Relaxed structures from a DFT study of these cases:
- (cyclopentadienyl)tris(dimethylamido)hafnium adsorbed on a full inhibitor layer of isopropanol (bound by iPrOH → C3H7O* + ½ H2; 4.0 per nm²) on bare W(110)
- the reaction HfCp(NMe2)3 → C11H22HfN3* + H* (by C-H scission; HfCp(NMe2)3 = (cyclopentadienyl)tris(dimethylamido)hafnium) at a full inhibitor layer of isopropanol (bound by iPrOH → C3H7O* + ½ H2; 4.0 per nm²) on bare W(110)
- the reaction [C3H7O]* + HfCp(NMe2)3 → NMe2* + [C3H7O]Hf(C5H5)(NMe2)2 (HfCp(NMe2)3 = (cyclopentadienyl)tris(dimethylamido)hafnium) at a full inhibitor layer of isopropanol (bound by iPrOH → C3H7O* + ½ H2; 4.0 per nm²) on bare W(110)
- the reaction HfCp(NMe2)3 → Hf(C5H5)(NMe2)2* + NMe2* (HfCp(NMe2)3 = (cyclopentadienyl)tris(dimethylamido)hafnium) at a full inhibitor layer of isopropanol (bound by iPrOH → C3H7O* + ½ H2; 4.0 per nm²) on bare W(110)
- (cyclopentadienyl)tris(dimethylamido)hafnium adsorbed on a full inhibitor layer of isopropanol (bound by iPrOH → C3H7O* + ½ H2; 4.0 per nm²), less one molecule per cell, on bare W(110)
- the reaction [C3H7O]* + HfCp(NMe2)3 → NMe2* + [C3H7O]Hf(C5H5)(NMe2)2 (HfCp(NMe2)3 = (cyclopentadienyl)tris(dimethylamido)hafnium) at a full inhibitor layer of isopropanol (bound by iPrOH → C3H7O* + ½ H2; 4.0 per nm²), less one molecule per cell, on bare W(110)
- the reaction HfCp(NMe2)3 → C11H22HfN3* + H* (by C-H scission; HfCp(NMe2)3 = (cyclopentadienyl)tris(dimethylamido)hafnium) at a full inhibitor layer of isopropanol (bound by iPrOH → C3H7O* + ½ H2; 4.0 per nm²), less one molecule per cell, on bare W(110)
- the reaction HfCp(NMe2)3 → Hf(C5H5)(NMe2)2* + NMe2* (HfCp(NMe2)3 = (cyclopentadienyl)tris(dimethylamido)hafnium) at a full inhibitor layer of isopropanol (bound by iPrOH → C3H7O* + ½ H2; 4.0 per nm²), less one molecule per cell, on bare W(110)

They can include metastable forms and reference structures, such as a clean host or a free molecule. Learned potentials proposed many of the starting structures, and made any amorphous part.

A slab (C26H58HfN3O5W84, net moment 1 μB), relaxed in r2SCAN+rVV10 with the first 42 atoms held:
177
Lattice="12.9382 0 0 -5.9863 11.47 0 0 0 30" pbc="T T F"
W 3.862 0.273 6
W 11.586 0.819 6
W 6.373 1.365 6
W 1.159 1.912 6
W 8.883 2.458 6
W 3.669 3.004 6
W -1.545 3.55 6
W 6.179 4.096 6
W 0.965 4.643 6
W 8.69 5.189 6
W 3.476 5.735 6
W -1.738 6.281 6
W 5.986 6.827 6
W 0.772 7.374 6
W 8.497 7.92 6
W 3.283 8.466 6
W -1.931 9.012 6
W 5.793 9.558 6
W 0.579 10.104 6
W -4.635 10.651 6
W 3.09 11.197 6
W 0 0 8.235
W 7.724 0.546 8.235
W 2.51 1.092 8.235
W 10.235 1.639 8.235
W 5.021 2.185 8.235
W -0.193 2.731 8.235
W 7.531 3.277 8.235
W 2.317 3.823 8.235
W 10.042 4.37 8.235
W 4.828 4.916 8.235
W -0.386 5.462 8.235
W 7.338 6.008 8.235
W 2.124 6.554 8.235
W -3.09 7.101 8.235
W 4.635 7.647 8.235
W -0.579 8.193 8.235
W 7.145 8.739 8.235
W 1.931 9.285 8.235
W -3.283 9.832 8.235
W 4.441 10.378 8.235
W -0.772 10.924 8.235
W 3.853 0.263 10.463
W 11.585 0.81 10.475
W 6.374 1.359 10.487
W 1.156 1.903 10.48
W 8.882 2.454 10.469
W 3.667 3.009 10.474
W -1.541 3.546 10.48
W 6.177 4.087 10.482
W 0.952 4.628 10.477
W 8.677 5.185 10.451
W 3.462 5.717 10.465
W -1.738 6.263 10.471
W 5.977 6.817 10.47
W 0.773 7.382 10.462
W 8.502 7.924 10.488
W 3.28 8.476 10.468
W -1.937 8.997 10.467
W 5.8 9.567 10.476
W 0.576 10.103 10.467
W -4.642 10.638 10.515
W 3.089 11.176 10.478
W 7.683 0.557 12.65
W 2.559 1.125 12.614
W 10.22 1.563 12.597
W 5.019 2.08 12.639
W 9.991 4.346 12.647
W -0.382 5.53 12.629
W 7.275 5.906 12.627
W 2.102 6.566 12.579
W -3.151 7.094 12.641
W 4.667 7.608 12.568
W -0.589 8.197 12.622
W 7.104 8.645 12.65
W -0.803 10.834 12.612
W -0.2 2.748 12.67
W 7.587 3.314 12.664
W 2.32 3.788 12.715
W 4.765 4.929 12.71
W 1.903 9.271 12.712
W 4.447 10.406 12.701
W 6.912 11.468 12.7
W -3.261 9.857 12.752
O 6.783 2.004 14.112
O -1.26 4.199 14.051
O -4.104 8.447 14.112
O -4.307 11.397 14.149
O 3.182 9.843 14.333
N 3.488 4.431 14.473
H 2.464 6.31 14.765
H 4.247 2.511 14.928
H 4.015 8.089 14.996
H 1.73 1.6 15.309
C 3.089 5.573 15.3
C 3.941 3.43 15.439
C 3.568 9.008 15.433
H 3.886 0.271 15.522
C 1.746 0.518 15.503
H 8.748 0.856 15.546
C -1.484 4.357 15.489
H 8.146 6.261 15.546
C 6.889 1.945 15.575
H 10.548 2.401 15.556
H -2.416 4.932 15.564
H -0.21 6.098 15.605
H 6.843 7.462 15.594
H 1.559 8.236 15.628
C -4.102 8.302 15.564
H 5.486 9.923 15.582
H 1.316 11.306 15.552
H 12.551 0.385 15.699
H 6.845 4.101 15.739
H 3.966 6.111 15.678
H -2.37 7.039 15.692
H -1.99 8.759 15.696
H 8.459 3.398 15.793
H 5.869 1.78 15.931
H 0.588 4.554 15.927
H -4.44 9.267 15.936
C 7.737 0.756 15.952
H 4.775 3.819 16.037
C 7.846 7.23 15.964
H -0.708 2.458 16.098
C 11.281 2.994 16.11
H 3.131 3.156 16.126
C 7.424 3.254 16.112
C -0.331 5.121 16.085
C -2.703 8.013 16.055
C 3.035 0.145 16.198
H 2.492 5.245 16.165
C 4.635 9.718 16.233
C 0.506 0.159 16.286
C 2.363 8.623 16.263
H -5.511 10.575 16.561
H -2.961 10.584 16.55
H 4.258 10.664 16.632
H 1.981 9.487 16.812
H 7.8 0.67 17.041
H 2.644 7.849 16.985
H 3.169 0.793 17.068
H 10.943 3.094 17.146
H 7.813 7.147 17.054
H -2.698 8.004 17.149
H 4.97 9.094 17.066
H 0.481 0.741 17.211
H 7.386 3.245 17.206
H -0.473 5.263 17.16
H 1.494 2.896 17.413
H 5 6.87 17.789
H 4.742 5.151 18.079
H -0.515 7.695 18.154
C 1.639 3.003 18.476
C 4.776 6.127 18.569
H 3.859 2.961 18.712
H 1.157 7.856 18.672
C 0.152 7.603 19.022
C 2.88 2.993 19.17
H -0.451 3.084 19.241
H -1.939 5.932 19.183
N 3.528 6.414 19.241
H 3.68 8.531 19.169
H 5.624 6.13 19.271
C 0.607 3.061 19.452
Hf 1.866 5.246 19.455
N 0.11 6.26 19.584
H -0.148 8.362 19.761
C 3.57 7.71 19.894
C -1.226 5.935 20.024
H -1.254 4.954 20.498
H 2.656 7.892 20.468
C 2.615 3.113 20.552
H 4.412 7.774 20.597
C 1.208 3.153 20.725
H -1.596 6.671 20.753
H 3.352 3.161 21.339
H 0.694 3.24 21.67

A slab (C26H58HfN3O5W84), relaxed in r2SCAN+rVV10 with the first 42 atoms held:
177
Lattice="12.9382 0 0 -5.9863 11.47 0 0 0 30" pbc="T T F"
W 3.862 0.273 6
W 11.586 0.819 6
W 6.373 1.365 6
W 1.159 1.912 6
W 8.883 2.458 6
W 3.669 3.004 6
W -1.545 3.55 6
W 6.179 4.096 6
W 0.965 4.643 6
W 8.69 5.189 6
W 3.476 5.735 6
W -1.738 6.281 6
W 5.986 6.827 6
W 0.772 7.374 6
W 8.497 7.92 6
W 3.283 8.466 6
W -1.931 9.012 6
W 5.793 9.558 6
W 0.579 10.104 6
W -4.635 10.651 6
W 3.09 11.197 6
W 0 0 8.235
W 7.724 0.546 8.235
W 2.51 1.092 8.235
W 10.235 1.639 8.235
W 5.021 2.185 8.235
W -0.193 2.731 8.235
W 7.531 3.277 8.235
W 2.317 3.823 8.235
W 10.042 4.37 8.235
W 4.828 4.916 8.235
W -0.386 5.462 8.235
W 7.338 6.008 8.235
W 2.124 6.554 8.235
W -3.09 7.101 8.235
W 4.635 7.647 8.235
W -0.579 8.193 8.235
W 7.145 8.739 8.235
W 1.931 9.285 8.235
W -3.283 9.832 8.235
W 4.441 10.378 8.235
W -0.772 10.924 8.235
W 3.865 0.283 10.446
W 11.582 0.817 10.466
W 6.38 1.371 10.479
W 1.152 1.9 10.485
W 8.88 2.449 10.487
W 3.675 3.029 10.491
W -1.546 3.551 10.482
W 6.18 4.088 10.475
W 0.965 4.642 10.468
W 8.674 5.174 10.473
W 3.469 5.739 10.458
W -1.745 6.271 10.482
W 5.964 6.796 10.489
W 0.772 7.386 10.46
W 8.489 7.911 10.486
W 3.287 8.466 10.465
W -1.939 9.009 10.475
W 5.796 9.554 10.469
W 0.589 10.113 10.469
W -4.642 10.654 10.497
W 3.091 11.182 10.463
W 10.246 1.569 12.597
W 4.974 2.133 12.577
W -0.255 2.772 12.638
W 2.29 3.845 12.599
W -0.358 5.544 12.629
W 7.325 5.909 12.607
W 2.122 6.547 12.608
W 4.65 7.649 12.605
W -0.568 8.186 12.622
W 1.935 9.301 12.639
W -3.214 9.86 12.608
W 4.465 10.367 12.617
W -0.79 10.895 12.608
W 12.926 0.014 12.699
W 7.681 0.531 12.703
W 2.489 1.111 12.695
W 7.611 3.235 12.719
W 10.018 4.369 12.683
W -3.128 7.089 12.668
W 7.124 8.697 12.669
W 4.809 4.91 12.948
O -1.193 4.34 14.139
O -4.085 8.624 14.067
O 1.24 0.439 14.351
N 7.479 1.843 14.451
H 5.34 2.149 14.71
O 4.895 4.84 14.817
H 9.544 1.813 14.968
H 0.604 2.265 15.017
C 6.234 1.729 15.222
H 2.189 9.582 15.325
C 8.559 1.718 15.444
H -1.387 5.953 15.365
H 6.013 0.691 15.497
C 0.947 1.311 15.461
C -1.193 4.885 15.509
H 0.962 4.992 15.505
C -4.055 8.894 15.517
H 6.813 9.475 15.514
H 2.963 2.057 15.592
H 7.231 5.651 15.63
H 2.394 7.14 15.597
H 4.472 8.722 15.608
H -3.697 9.925 15.612
H 11.919 0.472 15.698
H 9.665 4.401 15.759
H -2.091 8.051 15.751
H 7.094 7.77 15.89
H 8.504 0.748 15.954
H 4.891 6.513 15.965
H -3.431 6.902 15.989
C 7.473 8.781 16.039
H 6.303 2.329 16.141
C 5.127 5.444 16.069
C 2.224 1.562 16.233
H 8.482 2.511 16.198
C 0.15 4.704 16.177
C -3.096 7.928 16.163
C -0.157 0.734 16.319
C 10.616 4.253 16.281
H 0.887 7.726 16.311
C 2.486 9.171 16.315
H 10.791 3.181 16.394
C 6.592 5.283 16.439
C 1.976 7.747 16.409
C 3.994 9.263 16.43
H 4.316 10.306 16.372
H 0.299 3.673 16.498
H 2.64 0.616 16.586
H 6.832 4.23 16.592
H -1.192 10.417 16.657
H 3.159 4.908 16.771
H -5.805 11.316 16.854
H -0.474 1.473 17.06
H 2.036 2.196 17.103
C 4.197 4.816 17.093
H 0.194 5.344 17.062
H 7.447 9.011 17.108
H 4.431 3.755 17.209
H -3.061 8.11 17.24
H -2.391 4.701 17.275
O 1.893 9.961 17.307
H 6.822 5.832 17.356
H 2.265 7.3 17.365
H 4.329 8.844 17.385
C -1.182 10.626 17.719
H 4.794 1.376 17.8
H 9.708 1.772 18.07
H 4.31 5.307 18.063
C 4.821 0.432 18.321
H 7.817 3.245 18.436
H -1.075 8.588 18.618
H 9.685 0.138 18.751
C -1.113 9.66 18.754
Hf 1.09 10.817 18.823
C 9.332 1.163 18.906
N 7.88 1.212 18.998
H 6.344 2.628 19.202
C 7.432 2.565 19.213
H 1.656 8.003 19.534
C 4.879 0.258 19.729
H 9.805 1.536 19.828
C -1.082 10.343 19.996
H 7.786 2.96 20.179
N 2.015 9.887 20.393
H 4.91 1.047 20.466
C 1.986 8.445 20.48
H 2.982 8.032 20.701
H -1.021 9.884 20.971
H 1.305 8.087 21.271
H 8.444 0.104 21.549
C 2.43 10.486 21.638
H 3.434 10.143 21.933
H 1.75 10.233 22.469

A slab (C14H34NO4W84), relaxed in r2SCAN+rVV10 with the first 42 atoms held:
137
Lattice="12.9382 0 0 -5.9863 11.47 0 0 0 30" pbc="T T F"
W 3.862 0.273 6
W 11.586 0.819 6
W 6.373 1.365 6
W 1.159 1.912 6
W 8.883 2.458 6
W 3.669 3.004 6
W -1.545 3.55 6
W 6.179 4.096 6
W 0.965 4.643 6
W 8.69 5.189 6
W 3.476 5.735 6
W -1.738 6.281 6
W 5.986 6.827 6
W 0.772 7.374 6
W 8.497 7.92 6
W 3.283 8.466 6
W -1.931 9.012 6
W 5.793 9.558 6
W 0.579 10.104 6
W -4.635 10.651 6
W 3.09 11.197 6
W 0 0 8.235
W 7.724 0.546 8.235
W 2.51 1.092 8.235
W 10.235 1.639 8.235
W 5.021 2.185 8.235
W -0.193 2.731 8.235
W 7.531 3.277 8.235
W 2.317 3.823 8.235
W 10.042 4.37 8.235
W 4.828 4.916 8.235
W -0.386 5.462 8.235
W 7.338 6.008 8.235
W 2.124 6.554 8.235
W -3.09 7.101 8.235
W 4.635 7.647 8.235
W -0.579 8.193 8.235
W 7.145 8.739 8.235
W 1.931 9.285 8.235
W -3.283 9.832 8.235
W 4.441 10.378 8.235
W -0.772 10.924 8.235
W 6.175 4.09 10.449
W 3.859 0.282 10.463
W 11.577 0.814 10.47
W 6.363 1.352 10.478
W 1.148 1.893 10.486
W 8.878 2.445 10.477
W 3.674 3.025 10.491
W -1.549 3.544 10.491
W 0.962 4.63 10.473
W 8.683 5.189 10.455
W 3.472 5.734 10.465
W -1.74 6.263 10.477
W 5.966 6.803 10.488
W 0.771 7.375 10.453
W 8.496 7.915 10.481
W 3.291 8.464 10.468
W -1.929 9.024 10.482
W 5.8 9.56 10.476
W 0.587 10.116 10.476
W -4.636 10.652 10.506
W 3.094 11.197 10.468
W 10.179 1.55 12.632
W 4.997 2.186 12.574
W 7.543 3.263 12.591
W 2.274 3.825 12.606
W -0.367 5.537 12.646
W 7.324 5.934 12.591
W 2.118 6.529 12.607
W 4.66 7.653 12.614
W -0.558 8.174 12.609
W 1.956 9.236 12.595
W -3.185 9.871 12.613
W 4.471 10.373 12.638
W 12.92 0.017 12.713
W 7.685 0.561 12.724
W 2.49 1.128 12.688
W -0.268 2.752 12.653
W 9.99 4.368 12.662
W -3.113 7.088 12.661
W 7.134 8.68 12.671
W -0.737 10.878 12.714
W 4.807 4.912 12.969
O -4.051 8.572 14.047
O -1.249 4.252 14.078
O 1.301 0.329 14.342
N 6.468 0.011 14.474
H 5.479 1.899 14.801
O 4.867 4.923 14.827
H 1.41 9.585 14.859
H 0.553 2.029 15.193
C 5.983 1.088 15.352
C 1.004 10.455 15.393
C 1.01 1.084 15.536
C -1.438 4.502 15.512
H -2.043 5.417 15.541
C -4.087 8.653 15.513
H 2.965 1.985 15.616
H 9.748 3.254 15.63
H 7.221 7.254 15.606
H -2.259 9.792 15.599
H 0.392 5.615 15.683
H -4.72 9.52 15.708
H 12.086 0.028 15.818
H 2.691 6.036 15.766
H 8.817 6.52 15.815
H -2.037 8.051 15.814
H 6.812 1.563 15.893
H 5.082 6.63 15.902
H 11.265 2.409 15.959
C -2.695 8.894 16.047
H 0.207 10.067 16.043
H 1.806 10.87 16.017
H 5.26 0.691 16.077
C 10.728 3.348 16.106
H 0.558 3.903 16.089
C 4.767 5.59 16.071
C 8.208 7.398 16.052
C -0.103 4.768 16.164
C 2.303 1.395 16.258
C 0.017 0.34 16.404
H 2.814 0.467 16.528
C 3.323 5.575 16.529
H 6.722 4.877 16.627
H 2.987 4.547 16.68
H -5.516 10.928 16.86
C 5.714 4.91 17.043
H 8.097 7.472 17.136
H -2.74 9.021 17.131
H -0.323 0.991 17.214
H 2.1 1.959 17.172
H 10.587 3.508 17.178
H 5.383 3.885 17.229
H -0.254 5.003 17.221
H 3.209 6.131 17.462
H 5.739 5.447 17.993

A molecule (C12H24HfN2O), relaxed in r2SCAN+rVV10:
40
C12H24HfN2O
C -0.127 -3.244 -1.846
C 0.386 -1.845 -2.147
C 1.834 -1.855 -2.611
O 0.271 -1.048 -0.999
H -1.169 -3.207 -1.522
H -0.062 -3.883 -2.728
H 0.466 -3.691 -1.045
H -0.236 -1.406 -2.944
H 2.179 -0.838 -2.802
H 2.468 -2.293 -1.837
H 1.948 -2.44 -3.527
Hf -0.297 0.403 0.14
C -1.896 1.133 -1.693
C -2.647 0.466 -0.693
C -2.619 1.259 0.479
C -1.829 2.4 0.211
C -1.387 2.322 -1.135
H -1.718 0.773 -2.696
H -3.151 -0.483 -0.806
H -3.093 1.02 1.419
H -1.604 3.191 0.911
H -0.756 3.038 -1.639
C -0.148 0.098 3.249
N -0.414 -0.508 1.965
C -1.113 -1.766 2.101
H 0.403 1.032 3.123
H -1.074 0.322 3.804
H 0.452 -0.567 3.888
H -2.089 -1.652 2.602
H -1.29 -2.22 1.122
H -0.53 -2.488 2.694
C 1.573 3.06 0.385
N 1.29 1.647 0.424
C 2.502 0.887 0.697
H 2.305 3.307 -0.399
H 0.67 3.638 0.196
H 2 3.408 1.338
H 2.297 -0.187 0.723
H 2.935 1.16 1.671
H 3.27 1.06 -0.071
